Relaxed structures from a DFT study of these cases:
- solid Ti(C6H8N)(NMe2)2Cl (C6H8N has SMILES Cc1ccc(C)[n-]1); molecular crystal, 4 formula units per primitive cell
- gaseous Ti(C6H8N)(NMe2)2Cl (C6H8N has SMILES Cc1ccc(C)[n-]1); 4 formula units per primitive cell

They can include metastable forms, forms that only their symmetry keeps from distorting, and reference structures, such as a clean host or a free molecule. Many lattices were held, and may come from another functional.

The crystal (TiC10H20N3Cl), relaxed in rev-vdW-DF2 with the lattice free:
{"group": "P2_1/c", "cell": {"a": 8.305, "b": 11.99, "c": 13.312, "beta": 102.26}, "sites": [["C", "4e", 0.1119, 0.1665, 0.4286], ["C", "4e", 0.14, 0.2024, 0.7978], ["C", "4e", 0.1689, 0.523, 0.6787], ["C", "4e", 0.2257, 0.5972, 0.7623], ["C", "4e", 0.2376, 0.5465, 0.1839], ["C", "4e", 0.2853, 0.528, 0.6158], ["C", "4e", 0.2922, 0.0406, 0.0234], ["C", "4e", 0.375, 0.6435, 0.7471], ["C", "4e", 0.4332, 0.6236, 0.0921], ["C", "4e", 0.4901, 0.7184, 0.8181], ["Cl", "4e", 0.1277, 0.6957, 0.4329], ["H", "4e", 0.0287, 0.1296, 0.4739], ["H", "4e", 0.0566, 0.0269, 0.1637], ["H", "4e", 0.0856, 0.1309, 0.7517], ["H", "4e", 0.13, 0.5659, 0.2166], ["H", "4e", 0.1536, 0.0993, 0.3828], ["H", "4e", 0.1638, 0.2317, 0.2443], ["H", "4e", 0.168, 0.6167, 0.8264], ["H", "4e", 0.1716, 0.0791, 0.9922], ["H", "4e", 0.2077, 0.0264, 0.6316], ["H", "4e", 0.2211, 0.1995, 0.4832], ["H", "4e", 0.2604, 0.1766, 0.8453], ["H", "4e", 0.3294, 0.5091, 0.4628], ["H", "4e", 0.3397, 0.5206, 0.2478], ["H", "4e", 0.3839, 0.1078, 0.0445], ["H", "4e", 0.4109, 0.5616, 0.0286], ["H", "4e", 0.4199, 0.1679, 0.6274], ["H", "4e", 0.4216, 0.7299, 0.3631], ["H", "4e", 0.4402, 0.2276, 0.2239], ["H", "4e", 0.4655, 0.091, 0.3467], ["H", "4e", 0.4753, 0.7015, 0.062], ["N", "4e", 0.0309, 0.2441, 0.8611], ["N", "4e", 0.2835, 0.6423, 0.1297], ["N", "4e", 0.4075, 0.6051, 0.6554], ["Ti", "4e", 0.1802, 0.7147, 0.6106]]}

A free molecule (10 C, 1 Cl, 20 H, 3 N and 1 Ti atoms), relaxed in rev-vdW-DF2:
35
pbc="F F F"
H -2.466 -2.281 1.13
H -1.731 -2.286 -0.504
H -3.339 -1.552 -0.252
H -3.438 0.55 1.229
H -1.874 1.291 1.694
H -2.409 -0.238 2.453
H 1.266 3.554 -0.762
H 1.984 2.416 0.409
H 0.701 3.544 0.927
H 1.34 -2.537 2.638
H -0.288 -2.535 1.928
H 0.283 -1.124 2.868
H 2.838 -2.43 -2.631
H 2.222 -0.899 -3.313
H 1.101 -2.247 -2.987
H 2.171 0.557 1.55
H 2.951 0.671 -1.077
H -1.571 3.26 0.106
H -1.977 1.867 -0.94
H -0.991 3.198 -1.592
Cl -0.85 -0.124 -2.698
N -1.712 -0.406 0.46
N 0.999 -1.928 -0.327
N 0.036 1.916 -0.244
C -2.336 -1.693 0.198
C -2.385 0.337 1.504
C 1.048 2.893 0.1
C 0.58 -1.902 2.151
C 1.993 -1.722 -2.622
C 1.923 -0.147 0.758
C 2.338 -0.095 -0.605
C 1.139 -1.31 0.9
C 1.777 -1.221 -1.234
C -1.188 2.59 -0.689
Ti -0.134 0.035 -0.525
